Relaxed structures from a DFT study of these cases:
- bis(tert-butylimido)bis(dimethylamido)molybdenum adsorbed on methylated amorphous SiO2 (a model of SiOCH), with 2.8 Si-CH3 and 1.4 OH per nm²
- the reaction O-H* + Mo(NtBu)2(NMe2)2 → O-Mo(NtBu)2(NMe2)* + HNMe2 (Mo(NtBu)2(NMe2)2 = bis(tert-butylimido)bis(dimethylamido)molybdenum) on methylated amorphous SiO2 (a model of SiOCH), with 2.8 Si-CH3 and 1.4 OH per nm²
- the reaction O-H* + Mo(NtBu)2(NMe2)2 → O-Mo(NtBu)(NHtBu)(NMe2)2* (Mo(NtBu)2(NMe2)2 = bis(tert-butylimido)bis(dimethylamido)molybdenum) on methylated amorphous SiO2 (a model of SiOCH), with 2.8 Si-CH3 and 1.4 OH per nm²

They can include metastable forms and reference structures, such as a clean host or a free molecule. Learned potentials proposed many of the starting structures, and made any amorphous part.

A slab (C16H50MoN4O56Si29), relaxed in r2SCAN+rVV10 with the first 34 atoms held:
156
Lattice="12.0481 0 0 -0.1842 12.0409 0 0 0 35" pbc="T T F"
H 6.495 8.504 6
H 1.397 2.37 6.221
H 5.891 4.253 6.189
H 11.44 11.547 6.236
O 0.269 11.59 6.618
O 0.771 2.226 6.933
O 8.161 3.645 7.092
H 10.634 4.226 7.212
Si 6.606 3.958 7.436
Si 6.571 8.685 7.449
Si 0.771 0.764 7.654
O 7.192 10.182 7.744
H 2.94 4.14 7.884
Si 9.444 3.98 8.027
O 5.941 2.668 8.148
O 7.549 7.546 8.092
O 5.076 8.57 8.086
O 2.237 0.405 8.21
O 6.488 5.182 8.481
O 9.145 0.083 8.704
O 11.695 0.874 8.784
O 9.067 5.368 8.81
O 3.884 10.753 8.875
O 9.703 2.679 8.951
Si 7.654 6.183 8.968
Si 7.948 10.878 9
Si 3.326 0.06 9.346
Si 10.2 1.178 9.301
Si 4.285 9.267 9.312
O 8.806 9.659 9.647
O 2.968 8.441 9.835
O 6.863 11.426 10.101
O 5.329 9.28 10.562
O 2.308 11.819 10.685
Si 3.017 4.297 9.329
O 3.017 5.892 9.457
O 4.473 1.163 9.661
Si 5.366 2.514 9.67
O 4.384 3.745 9.99
O 1.803 3.599 10.149
O 7.309 6.459 10.518
Si 2.85 7.02 10.571
O 6.534 2.623 10.81
O 10.324 1.091 10.904
Si 9.197 9.484 11.216
O 1.404 6.787 11.27
O 11.725 3.263 11.532
O 10.668 10.042 11.499
O 4.135 7.025 11.576
Si 1.296 3.314 11.663
O 9.019 7.968 11.72
Si 7.09 11.469 11.713
Si 10.463 2.339 11.926
O 9.034 3.159 11.868
Si 4.967 8.394 11.913
Si 7.577 2.409 12.037
Si 7.677 7.088 11.953
Si 2.001 0.294 12.132
O 7.937 0.845 12.06
O 8.16 10.343 12.099
O 1.966 1.928 12.212
O 0.312 11.835 12.339
O 6.406 7.956 12.515
O 1.683 4.576 12.638
Si 1.153 6.122 12.734
O 5.855 11.278 12.738
Si 11.417 10.625 12.807
O 3.973 9.239 12.862
O 8.007 5.965 13.041
O 11.69 6.133 13.331
O 0.245 9.366 13.319
O 2.736 11.607 13.253
O 10.754 1.843 13.419
O 7.061 2.747 13.538
O 1.924 7.178 13.718
H 9.219 3.873 13.769
Si 3.35 10.271 13.949
O 10.393 11.269 13.903
Si 1.127 8.474 14.345
Si 5.96 11.239 14.401
Si 10.338 0.74 14.529
O 9.151 4.269 14.647
Si 8.501 5.769 14.583
H 7.089 9.113 14.598
O 8.768 1.013 14.837
H 8.274 10.402 14.769
O 6.221 0.713 14.946
Si 7.372 1.857 14.91
Si 11.31 6.455 14.919
O 2.262 9.491 14.881
O 4.529 10.699 14.94
O 9.721 6.792 14.966
C 7.261 10.103 15.025
H 6.229 5.48 15.447
O 0.075 7.82 15.387
H 11.481 4.118 15.694
C 7.103 6.066 15.736
H 6.826 7.121 15.702
O 11.258 0.993 15.809
H 3.569 1.282 15.872
H 2.204 0.153 15.958
H 0.91 5.048 16.018
C 11.865 5.087 16.011
H 7.168 10.027 16.111
H 1.939 1.857 16.322
H 10.79 10.021 16.307
C 2.653 1.037 16.415
C 7.192 2.774 16.489
H 6.263 3.343 16.51
H 11.218 0.422 16.633
H 8.025 3.437 16.698
H 7.361 5.823 16.768
H 11.54 5.267 17.038
H 0.354 10.247 17.016
C 11.339 10.162 17.246
H 8.925 11.247 17.152
H 7.136 2.023 17.283
H 4.725 11.925 17.505
H 3.407 10.75 17.552
H 11.188 9.257 17.85
C 2.968 0.762 17.89
H 10.299 3.067 17.858
N 10.876 11.367 17.93
C 3.796 11.658 18.014
H 4.477 2.296 18.089
C 9.431 11.35 18.121
H 2.835 2.854 18.449
N 1.752 0.352 18.545
H 0.651 3.61 18.492
H 9.289 0.239 18.587
C 3.529 2.021 18.556
H 9.108 10.51 18.752
C 10.001 3.358 18.868
H 9.764 4.425 18.875
H 9.099 2.804 19.136
H 4.012 11.459 19.067
Mo 0.195 0.168 19.319
C 0.333 3.85 19.507
H 3.702 1.845 19.619
H 0.137 4.924 19.569
N 11.401 1.639 19.786
C 11.128 3.05 19.862
H 1.882 10.04 20.129
H 1.145 3.602 20.192
N 0.221 11.069 20.897
C 1.31 10.121 21.051
C 10.676 3.379 21.29
H 0.923 9.126 21.307
H 10.431 4.44 21.376
H 9.792 2.795 21.552
H 1.989 10.431 21.859
H 11.47 3.145 22.001
H 10.717 11.958 21.99
C 11.502 11.215 22.119
H 11.038 10.261 22.401
H 0.099 11.526 22.953

A slab (C16H50MoN4O56Si29), relaxed in r2SCAN+rVV10 with the first 34 atoms held:
156
Lattice="12.0481 0 0 -0.1842 12.0409 0 0 0 35" pbc="T T F"
H 6.495 8.504 6
H 1.397 2.37 6.221
H 5.891 4.253 6.189
H 11.44 11.547 6.236
O 0.269 11.59 6.618
O 0.771 2.226 6.933
O 8.161 3.645 7.092
H 10.634 4.226 7.212
Si 6.606 3.958 7.436
Si 6.571 8.685 7.449
Si 0.771 0.764 7.654
O 7.192 10.182 7.744
H 2.94 4.14 7.884
Si 9.444 3.98 8.027
O 5.941 2.668 8.148
O 7.549 7.546 8.092
O 5.076 8.57 8.086
O 2.237 0.405 8.21
O 6.488 5.182 8.481
O 9.145 0.083 8.704
O 11.695 0.874 8.784
O 9.067 5.368 8.81
O 3.884 10.753 8.875
O 9.703 2.679 8.951
Si 7.654 6.183 8.968
Si 7.948 10.878 9
Si 3.326 0.06 9.346
Si 10.2 1.178 9.301
Si 4.285 9.267 9.312
O 8.806 9.659 9.647
O 2.968 8.441 9.835
O 6.863 11.426 10.101
O 5.329 9.28 10.562
O 2.308 11.819 10.685
Si 3.01 4.303 9.327
O 3.013 5.898 9.461
O 4.474 1.163 9.663
Si 5.363 2.518 9.668
O 4.373 3.743 9.99
O 1.787 3.613 10.138
O 7.302 6.473 10.512
Si 2.848 7.022 10.578
O 6.536 2.648 10.8
O 10.324 1.09 10.906
Si 9.193 9.495 11.222
O 1.406 6.784 11.288
O 11.726 3.254 11.545
O 10.657 10.061 11.53
O 4.135 7.028 11.58
Si 1.296 3.314 11.653
O 9.017 7.976 11.72
Si 7.081 11.476 11.716
Si 10.466 2.327 11.942
O 9.04 3.155 11.887
Si 7.672 7.099 11.946
Si 4.969 8.397 11.914
O 7.924 0.859 12.036
Si 7.57 2.422 12.031
Si 2.007 0.291 12.129
O 8.155 10.354 12.104
O 1.981 1.927 12.179
O 0.316 11.843 12.35
O 6.408 7.97 12.518
O 1.687 4.565 12.642
Si 1.152 6.111 12.75
Si 11.425 10.632 12.833
O 5.853 11.293 12.752
O 3.979 9.244 12.863
O 7.985 5.96 13.02
O 0.264 9.368 13.318
O 2.738 11.605 13.254
O 10.77 1.826 13.436
O 11.693 6.111 13.355
O 7.035 2.765 13.524
H 9.205 3.901 13.713
O 1.923 7.161 13.738
Si 3.352 10.266 13.952
O 10.447 11.282 13.966
Si 1.127 8.465 14.353
Si 5.947 11.274 14.418
H 1.49 2.033 14.539
Si 10.292 0.748 14.556
O 9.152 4.281 14.601
Si 8.485 5.773 14.559
O 8.705 0.975 14.742
H 7.037 9.146 14.742
H 8.262 10.409 14.735
O 6.162 0.758 14.946
Si 7.347 1.868 14.891
Si 11.275 6.47 14.929
O 9.688 6.821 14.927
O 2.276 9.468 14.88
O 4.52 10.708 14.952
C 7.257 10.164 15.068
H 3.125 1.93 15.213
C 2.089 2.22 15.438
H 6.225 5.434 15.432
O 0.058 7.827 15.387
H 1.064 11.758 15.414
H 2.058 3.286 15.65
C 7.086 6.039 15.719
H 6.785 7.088 15.69
H 11.307 4.158 15.777
O 10.954 1.024 15.984
H 0.771 5.012 16.144
C 11.735 5.114 16.078
H 11.89 1.29 16.188
H 7.23 10.187 16.16
H 2.604 11.8 16.298
C 1.727 0.026 16.351
C 7.293 2.762 16.491
N 1.551 1.46 16.557
H 6.384 3.353 16.602
H 8.16 3.398 16.646
H 7.354 5.798 16.749
H 4.237 4.445 17.113
H 11.384 5.348 17.086
H 2.394 6.144 17.17
H 1.077 11.496 17.156
H 7.283 1.993 17.269
H 4.329 11.51 17.82
H 5.214 1.061 18.127
C 4.329 4.536 18.198
C 2.423 6.159 18.261
H 5.038 5.337 18.419
Mo 1.629 2.052 18.469
H 10.038 2.37 18.515
N 2.041 3.766 18.471
C 4.954 0.107 18.588
H 4.722 3.596 18.589
H 1.414 6.35 18.63
H 3.07 6.983 18.571
H 11.207 3.668 18.82
C 2.958 4.833 18.814
H 5.683 11.673 18.954
H 10.697 0.022 19.189
N 2.816 1.023 19.236
N 11.908 1.74 19.241
C 10.835 2.713 19.189
H 2.832 10.435 19.529
C 3.969 0.329 19.744
C 11.482 0.477 19.808
H 0.087 11.823 19.868
H 10.398 2.867 20.186
C 3.065 4.913 20.34
C 3.326 11.019 20.308
H 4.996 2.106 20.441
H 3.753 5.71 20.633
H 3.429 3.967 20.742
H 4.181 10.451 20.681
H 11.073 0.618 20.819
C 4.631 1.161 20.846
H 2.087 5.119 20.776
H 2.623 11.169 21.129
H 5.477 0.619 21.275
H 3.916 1.378 21.64

A slab (C16H50MoN4O56Si29), relaxed in r2SCAN+rVV10 with the first 34 atoms held:
156
Lattice="12.0481 0 0 -0.1842 12.0409 0 0 0 35" pbc="T T F"
H 6.495 8.504 6
H 1.397 2.37 6.221
H 5.891 4.253 6.189
H 11.44 11.547 6.236
O 0.269 11.59 6.618
O 0.771 2.226 6.933
O 8.161 3.645 7.092
H 10.634 4.226 7.212
Si 6.606 3.958 7.436
Si 6.571 8.685 7.449
Si 0.771 0.764 7.654
O 7.192 10.182 7.744
H 2.94 4.14 7.884
Si 9.444 3.98 8.027
O 5.941 2.668 8.148
O 7.549 7.546 8.092
O 5.076 8.57 8.086
O 2.237 0.405 8.21
O 6.488 5.182 8.481
O 9.145 0.083 8.704
O 11.695 0.874 8.784
O 9.067 5.368 8.81
O 3.884 10.753 8.875
O 9.703 2.679 8.951
Si 7.654 6.183 8.968
Si 7.948 10.878 9
Si 3.326 0.06 9.346
Si 10.2 1.178 9.301
Si 4.285 9.267 9.312
O 8.806 9.659 9.647
O 2.968 8.441 9.835
O 6.863 11.426 10.101
O 5.329 9.28 10.562
O 2.308 11.819 10.685
Si 3.015 4.297 9.328
O 3.018 5.892 9.463
O 4.474 1.162 9.661
Si 5.365 2.513 9.669
O 4.38 3.741 9.992
O 1.794 3.598 10.136
O 7.306 6.461 10.517
Si 2.85 7.022 10.575
O 6.534 2.623 10.809
O 10.322 1.091 10.905
Si 9.199 9.481 11.215
O 1.403 6.79 11.272
O 11.721 3.266 11.539
O 10.674 10.031 11.492
O 4.133 7.03 11.581
Si 1.294 3.315 11.652
O 9.016 7.967 11.72
Si 7.089 11.468 11.715
Si 10.461 2.34 11.927
O 9.032 3.159 11.87
Si 4.967 8.4 11.917
Si 7.572 2.414 12.04
Si 7.672 7.089 11.953
Si 1.999 0.29 12.131
O 7.928 0.848 12.075
O 8.17 10.35 12.097
O 1.957 1.925 12.195
O 0.312 11.825 12.344
O 6.406 7.963 12.518
O 1.694 4.576 12.624
Si 1.16 6.122 12.736
O 5.856 11.264 12.738
Si 11.419 10.609 12.803
O 3.974 9.249 12.863
O 7.997 5.962 13.04
O 11.705 6.115 13.346
O 0.238 9.352 13.326
O 2.735 11.618 13.259
O 10.753 1.833 13.421
O 7.057 2.772 13.536
O 1.932 7.179 13.717
H 9.199 3.887 13.768
O 10.382 11.259 13.887
Si 3.35 10.278 13.953
Si 1.13 8.47 14.355
Si 5.96 11.248 14.403
Si 10.309 0.713 14.505
O 9.144 4.28 14.649
Si 8.503 5.786 14.58
H 7.078 9.127 14.702
H 8.278 10.409 14.741
H 3.352 2.104 14.759
H 1.76 2.884 14.771
O 6.218 0.732 14.915
O 8.775 1.066 14.867
Si 7.353 1.886 14.914
Si 11.311 6.455 14.93
O 9.727 6.811 14.936
O 2.264 9.492 14.874
O 4.527 10.714 14.945
H 4.432 4.206 15.101
C 7.272 10.142 15.052
H 2.93 5.119 15.2
C 2.529 2.431 15.411
O 0.088 7.808 15.4
H 11.505 4.108 15.581
H 6.279 5.452 15.554
H 6.8 7.134 15.661
O 11.253 0.782 15.819
C 3.638 4.526 15.795
C 7.132 6.098 15.756
H 2.096 1.55 15.887
C 11.791 5.06 16.029
H 7.225 10.144 16.144
H 0.818 5.046 16.223
H 11.185 1.549 16.392
N 3.001 3.379 16.402
C 7.146 2.781 16.502
H 6.165 3.257 16.558
H 4.068 5.174 16.559
H 7.92 3.515 16.701
H 7.444 5.949 16.79
H 2.55 11.318 16.858
H 11.288 5.143 16.995
H 5.095 0.096 17.335
H 7.17 2.019 17.286
C 2.438 11.056 17.909
H 2.734 10.012 18.032
H 1.385 11.155 18.18
H 11.095 2.84 18.302
Mo 2.799 3.004 18.323
H 0.235 1.51 18.404
C 4.778 11.833 18.374
N 3.072 1.29 18.546
H 6.374 4.813 18.526
H 5.102 10.794 18.48
C 3.305 11.975 18.777
C 11.943 2.43 18.88
H 5.588 0.421 19.01
N 0.971 3.389 18.972
H 5.416 6.223 19.004
N 3.893 4.074 19.191
H 11.77 5.076 19.207
C 5.934 5.337 19.375
H 6.121 2.634 19.708
C 0.577 4.582 19.691
H 1.4 5.292 19.734
H 11.548 2.171 19.874
H 6.736 5.653 20.046
C 4.955 4.41 20.104
C 3.122 11.632 20.258
H 3.411 10.596 20.447
H 2.078 11.761 20.549
C 5.683 3.147 20.567
H 0.27 4.34 20.719
H 3.921 0.245 20.879
H 3.814 6.035 20.977
H 4.983 2.465 21.052
H 6.48 3.396 21.271
C 4.338 5.136 21.305
H 3.622 4.485 21.811
H 5.114 5.425 22.018

A slab (C16H50MoN4O56Si29), relaxed in r2SCAN+rVV10 with the first 34 atoms held:
156
Lattice="12.0481 0 0 -0.1842 12.0409 0 0 0 35" pbc="T T F"
H 6.495 8.504 6
H 1.397 2.37 6.221
H 5.891 4.253 6.189
H 11.44 11.547 6.236
O 0.269 11.59 6.618
O 0.771 2.226 6.933
O 8.161 3.645 7.092
H 10.634 4.226 7.212
Si 6.606 3.958 7.436
Si 6.571 8.685 7.449
Si 0.771 0.764 7.654
O 7.192 10.182 7.744
H 2.94 4.14 7.884
Si 9.444 3.98 8.027
O 5.941 2.668 8.148
O 7.549 7.546 8.092
O 5.076 8.57 8.086
O 2.237 0.405 8.21
O 6.488 5.182 8.481
O 9.145 0.083 8.704
O 11.695 0.874 8.784
O 9.067 5.368 8.81
O 3.884 10.753 8.875
O 9.703 2.679 8.951
Si 7.654 6.183 8.968
Si 7.948 10.878 9
Si 3.326 0.06 9.346
Si 10.2 1.178 9.301
Si 4.285 9.267 9.312
O 8.806 9.659 9.647
O 2.968 8.441 9.835
O 6.863 11.426 10.101
O 5.329 9.28 10.562
O 2.308 11.819 10.685
Si 3.015 4.295 9.329
O 3.011 5.889 9.474
O 4.474 1.162 9.661
Si 5.367 2.513 9.671
O 4.381 3.742 9.992
O 1.795 3.588 10.134
O 7.307 6.461 10.518
Si 2.85 7.025 10.579
O 6.533 2.623 10.815
O 10.316 1.08 10.904
Si 9.202 9.476 11.212
O 1.401 6.812 11.277
O 11.716 3.252 11.527
O 10.682 10.022 11.468
Si 1.286 3.313 11.648
O 4.132 7.034 11.586
O 9.015 7.963 11.723
Si 7.092 11.461 11.715
Si 10.461 2.325 11.927
O 9.036 3.15 11.873
Si 4.966 8.404 11.92
Si 7.574 2.407 12.043
Si 7.67 7.087 11.957
Si 2.002 0.299 12.13
O 7.927 0.842 12.073
O 8.178 10.348 12.096
O 1.963 1.935 12.209
O 0.31 11.839 12.321
O 6.405 7.965 12.518
O 1.662 4.586 12.61
Si 1.144 6.136 12.733
O 5.863 11.254 12.745
Si 11.437 10.605 12.77
O 3.973 9.252 12.87
O 7.986 5.959 13.045
O 11.68 6.148 13.322
O 0.289 9.359 13.262
O 2.732 11.623 13.26
O 10.764 1.814 13.417
O 7.074 2.756 13.547
H 9.215 3.881 13.732
O 1.922 7.167 13.739
O 10.397 11.23 13.863
Si 3.348 10.286 13.957
Si 1.131 8.485 14.336
Si 5.966 11.234 14.411
Si 10.332 0.68 14.493
H 3 4.216 14.488
O 9.183 4.269 14.617
Si 8.504 5.759 14.579
H 4.685 3.74 14.675
H 7.048 9.093 14.712
H 8.27 10.357 14.738
O 6.242 0.715 14.927
O 8.796 1.024 14.853
Si 7.386 1.861 14.917
Si 11.299 6.488 14.907
O 9.709 6.803 14.947
O 2.258 9.502 14.878
O 4.523 10.722 14.951
C 7.262 10.106 15.056
C 3.827 4.18 15.206
H 2.075 2.179 15.326
H 3.72 1.519 15.426
O 0.042 7.866 15.358
H 4.078 5.199 15.498
H 11.494 4.16 15.629
H 6.295 5.364 15.575
H 6.782 7.056 15.68
O 11.284 0.726 15.798
C 7.137 6.027 15.77
C 2.957 2.082 15.978
C 11.86 5.117 16
H 0.904 5.081 16.058
H 7.223 10.112 16.149
H 3.79 7.64 16.341
H 11.25 1.481 16.39
N 3.457 3.391 16.364
C 7.229 2.747 16.511
H 6.251 3.221 16.618
H 8.014 3.476 16.687
H 7.463 5.878 16.801
H 2.672 1.501 16.855
H 11.489 5.261 17.018
H 7.288 1.978 17.287
C 4.128 7.932 17.337
H 1.454 7.241 17.35
H 5.192 7.704 17.422
H 3.988 9.01 17.439
H 11.676 2.975 17.898
Mo 3.435 4.015 18.228
N 3.533 5.764 18.195
C 1.854 7.523 18.324
H 0.259 1.396 18.428
C 3.34 7.175 18.414
H 1.705 8.597 18.455
C 11.872 2.339 18.765
N 2.026 3.292 19.002
H 6.138 5.165 18.996
H 1.295 6.993 19.096
H 7.102 3.694 19.222
H 10.926 2.13 19.271
N 5.011 3.419 19.255
H -0.019 5.026 19.314
C 6.186 4.218 19.53
H 5.925 1.542 19.557
H 4.161 1.56 19.724
C 0.799 3.062 19.708
C 3.877 7.531 19.805
C 5.068 2.131 19.914
H 4.936 7.278 19.884
H 3.759 8.6 19.993
C 0.191 4.387 20.173
H 1.533 1.222 20.594
H 6.276 4.427 20.607
H 3.332 6.976 20.571
H 11.31 4.218 20.722
H 0.892 4.913 20.824
C 1.1 2.17 20.92
H 5.181 2.248 21.002
H 0.186 1.961 21.48
H 1.812 2.665 21.581

A slab (C16H50MoN4O56Si29), relaxed in r2SCAN+rVV10 with the first 34 atoms held:
156
Lattice="12.0481 0 0 -0.1842 12.0409 0 0 0 35" pbc="T T F"
H 6.495 8.504 6
H 1.397 2.37 6.221
H 5.891 4.253 6.189
H 11.44 11.547 6.236
O 0.269 11.59 6.618
O 0.771 2.226 6.933
O 8.161 3.645 7.092
H 10.634 4.226 7.212
Si 6.606 3.958 7.436
Si 6.571 8.685 7.449
Si 0.771 0.764 7.654
O 7.192 10.182 7.744
H 2.94 4.14 7.884
Si 9.444 3.98 8.027
O 5.941 2.668 8.148
O 7.549 7.546 8.092
O 5.076 8.57 8.086
O 2.237 0.405 8.21
O 6.488 5.182 8.481
O 9.145 0.083 8.704
O 11.695 0.874 8.784
O 9.067 5.368 8.81
O 3.884 10.753 8.875
O 9.703 2.679 8.951
Si 7.654 6.183 8.968
Si 7.948 10.878 9
Si 3.326 0.06 9.346
Si 10.2 1.178 9.301
Si 4.285 9.267 9.312
O 8.806 9.659 9.647
O 2.968 8.441 9.835
O 6.863 11.426 10.101
O 5.329 9.28 10.562
O 2.308 11.819 10.685
Si 3.015 4.297 9.329
O 3.012 5.892 9.459
O 4.473 1.164 9.662
Si 5.365 2.515 9.669
O 4.383 3.746 9.99
O 1.804 3.596 10.15
O 7.312 6.46 10.518
Si 2.85 7.02 10.573
O 6.535 2.628 10.806
O 10.324 1.09 10.904
Si 9.199 9.487 11.217
O 1.406 6.787 11.277
O 11.728 3.26 11.536
O 10.669 10.046 11.502
O 4.137 7.025 11.575
Si 1.299 3.312 11.666
O 9.022 7.971 11.72
Si 7.089 11.471 11.714
Si 10.464 2.338 11.926
O 9.036 3.161 11.863
Si 4.971 8.392 11.914
Si 7.578 2.414 12.032
Si 7.681 7.089 11.952
Si 2.004 0.292 12.133
O 7.933 0.849 12.057
O 8.162 10.347 12.1
O 1.97 1.927 12.215
O 0.314 11.835 12.346
O 6.41 7.956 12.515
O 1.688 4.574 12.64
Si 1.157 6.12 12.74
O 5.855 11.278 12.741
Si 11.419 10.624 12.812
O 3.981 9.234 12.87
O 8.015 5.967 13.041
O 2.744 11.6 13.245
O 11.696 6.124 13.344
O 0.246 9.363 13.321
O 10.75 1.84 13.419
O 7.061 2.758 13.532
O 1.928 7.177 13.723
H 9.227 3.876 13.761
O 10.397 11.267 13.911
Si 3.355 10.27 13.951
Si 1.13 8.473 14.347
Si 5.956 11.25 14.404
Si 10.327 0.739 14.529
O 9.16 4.27 14.641
Si 8.508 5.768 14.582
H 7.073 9.124 14.641
O 8.754 1.006 14.823
H 8.272 10.406 14.76
O 6.206 0.73 14.934
Si 7.367 1.864 14.9
Si 11.315 6.455 14.93
O 2.264 9.492 14.881
O 4.528 10.705 14.947
O 9.726 6.792 14.971
C 7.26 10.123 15.038
H 6.232 5.485 15.44
O 0.079 7.821 15.393
H 3.411 1.427 15.521
H 11.464 4.125 15.742
C 7.109 6.062 15.735
H 6.838 7.12 15.709
O 11.23 1.012 15.815
H 2.314 0.085 15.887
H 1.685 1.732 15.863
H 0.911 5.041 16.027
C 11.867 5.095 16.037
C 2.551 1.123 16.123
H 7.183 10.077 16.128
H 10.943 10.044 16.37
C 7.205 2.78 16.482
H 6.278 3.353 16.515
H 11.22 0.447 16.643
H 8.043 3.441 16.681
H 7.364 5.81 16.765
H 0.51 10.387 17.023
H 11.56 5.3 17.064
H 7.156 2.031 17.277
C 11.51 10.236 17.289
H 9.027 11.13 17.261
H 4.97 0.762 17.369
H 3.985 3.098 17.432
C 2.877 1.253 17.614
H 2.248 3.32 17.689
H 3.759 11.408 17.712
H 10.247 3.221 17.935
H 11.437 9.333 17.91
C 4.117 0.416 17.955
C 3.114 2.72 17.971
N 10.985 11.416 17.971
C 9.553 11.297 18.211
N 1.768 0.721 18.364
H 9.355 0.169 18.666
H 0.482 3.968 18.787
C 9.862 3.387 18.943
H 9.314 10.45 18.87
H 4.351 0.501 19.019
H 3.286 2.836 19.043
H 9.516 4.421 19.026
H 9.008 2.725 19.098
Mo 0.304 0.373 19.255
N 11.39 1.741 19.796
C 0.079 4.062 19.795
H 11.804 5.095 19.949
C 10.954 3.1 19.981
H 2.38 10.584 19.996
H 0.875 3.833 20.505
N 0.607 11.346 20.822
C 1.848 10.603 20.945
H 1.649 9.569 21.254
C 10.382 3.231 21.398
H 9.559 2.53 21.541
H 10.011 4.244 21.567
H 2.501 11.055 21.705
H 11.011 11.967 21.969
H 11.155 3.015 22.138
C -0.119 11.393 22.078
H 11.67 10.38 22.411
H 0.491 11.855 22.867

A slab (C16H50MoN4O56Si29), relaxed in r2SCAN+rVV10 with the first 34 atoms held:
156
Lattice="12.0481 0 0 -0.1842 12.0409 0 0 0 35" pbc="T T F"
H 6.495 8.504 6
H 1.397 2.37 6.221
H 5.891 4.253 6.189
H 11.44 11.547 6.236
O 0.269 11.59 6.618
O 0.771 2.226 6.933
O 8.161 3.645 7.092
H 10.634 4.226 7.212
Si 6.606 3.958 7.436
Si 6.571 8.685 7.449
Si 0.771 0.764 7.654
O 7.192 10.182 7.744
H 2.94 4.14 7.884
Si 9.444 3.98 8.027
O 5.941 2.668 8.148
O 7.549 7.546 8.092
O 5.076 8.57 8.086
O 2.237 0.405 8.21
O 6.488 5.182 8.481
O 9.145 0.083 8.704
O 11.695 0.874 8.784
O 9.067 5.368 8.81
O 3.884 10.753 8.875
O 9.703 2.679 8.951
Si 7.654 6.183 8.968
Si 7.948 10.878 9
Si 3.326 0.06 9.346
Si 10.2 1.178 9.301
Si 4.285 9.267 9.312
O 8.806 9.659 9.647
O 2.968 8.441 9.835
O 6.863 11.426 10.101
O 5.329 9.28 10.562
O 2.308 11.819 10.685
Si 2.986 4.295 9.346
O 2.979 5.89 9.504
O 4.48 1.16 9.666
Si 5.37 2.518 9.676
O 4.358 3.731 9.993
O 1.76 3.626 10.186
O 7.3 6.483 10.51
Si 2.834 7.033 10.606
O 6.547 2.651 10.814
O 10.288 1.041 10.899
Si 9.221 9.491 11.203
O 1.407 6.811 11.357
O 10.718 10.006 11.41
O 4.128 7.046 11.601
O 11.728 3.137 11.674
Si 1.285 3.309 11.709
O 9.016 7.984 11.731
Si 7.094 11.469 11.711
O 9.075 3.101 11.944
Si 7.667 7.11 11.943
Si 4.965 8.415 11.923
Si 10.459 2.188 12.037
Si 2.026 0.327 12.116
O 7.875 0.854 12.113
Si 7.579 2.432 12.063
O 8.219 10.389 12.089
O 2.049 1.957 12.228
O 0.318 11.904 12.241
O 6.408 7.985 12.52
O 1.636 4.581 12.695
Si 11.508 10.621 12.674
O 5.858 11.221 12.726
Si 1.135 6.134 12.817
O 3.97 9.257 12.88
O 7.973 5.96 13.013
O 0.487 9.419 13.062
O 2.739 11.644 13.256
O 11.676 6.157 13.445
O 10.705 1.569 13.477
O 7.056 2.816 13.554
O 1.906 7.176 13.823
O 10.514 11.123 13.844
H 9.277 3.927 13.85
Si 3.361 10.314 13.95
Si 1.153 8.569 14.266
H 1.04 1.247 14.441
Si 5.966 11.251 14.387
H 8.19 10.178 14.505
Si 8.469 5.848 14.557
Si 10.286 0.47 14.716
O 9.224 4.404 14.691
H 6.862 9.066 14.777
O 6.258 0.728 14.891
O 8.806 1.168 14.927
Si 7.371 1.91 14.916
Si 11.209 6.711 14.944
O 9.609 6.985 14.888
O 2.268 9.552 14.89
C 7.229 10.069 15
O 4.526 10.756 14.951
H 11.805 3.075 15.163
O -0.07 8.143 15.235
H 0.794 11.72 15.297
C 0.863 0.758 15.401
H 6.234 5.421 15.45
H 6.694 7.115 15.629
C 7.057 6.088 15.707
N 11.559 1.101 15.885
H 9.695 10.444 15.901
H 1.607 1.11 16.114
C 11.512 2.554 16.08
H 7.348 10.172 16.079
O 9.77 11.379 16.106
H 0.628 5.207 16.231
H 10.501 2.855 16.344
C 11.691 5.656 16.372
C 7.103 2.822 16.487
H 6.115 3.281 16.529
H 10.971 4.869 16.57
H 7.859 3.58 16.671
H 7.335 5.913 16.748
H 0.147 2.832 16.885
H 2.909 11.629 17.018
H 7.162 2.075 17.282
H 11.75 6.302 17.251
Mo 10.916 12.005 17.805
H 2.558 1.9 17.905
H 10.852 8.316 18.042
H 8.547 9.244 18.04
H 2.495 10.199 17.963
C 2.831 11.235 18.031
N 0.533 11.982 18.33
H 9.401 3.699 18.455
H 3.829 11.249 18.475
H 0.128 9.334 18.623
N 10.313 10.287 18.575
H 8.31 10.907 18.61
N 10.152 1.15 18.684
C 11.122 9.105 18.761
C 8.905 10.005 18.752
C 2.045 0.023 18.881
C 2.499 1.488 18.914
H 11.101 3.67 18.956
C 10.076 3.498 19.289
H 3.49 1.56 19.367
H 7.758 2.03 19.469
H 1.804 2.095 19.495
C 9.907 2.056 19.78
H 10.976 8.689 19.769
H 8.714 9.614 19.762
H 9.85 4.2 20.095
C 8.47 1.834 20.271
H 1.484 10.466 20.302
C 1.813 11.506 20.311
H 8.343 0.803 20.606
H 11.913 1.932 20.577
H 2.807 11.553 20.761
H 1.303 0.04 20.923
C 10.89 1.773 20.917
H 8.246 2.502 21.106
H 10.796 0.737 21.247
H 10.695 2.434 21.765
